Relaxed crystal structures

Zr3O3N2 (Cmcm), relaxed in HSE06:
{"group": "Cmcm", "cell": {"a": 4.034, "b": 10.613, "c": 10.61}, "sites": [["Zr", "4c", 0, 0.1906, 0.25], ["Zr", "8f", 0, 0.1435, 0.5575], ["O", "4c", 0, 0.753, 0.25], ["O", "8f", 0, 0.0436, 0.1153], ["N", "8f", 0, 0.2982, 0.079]]}
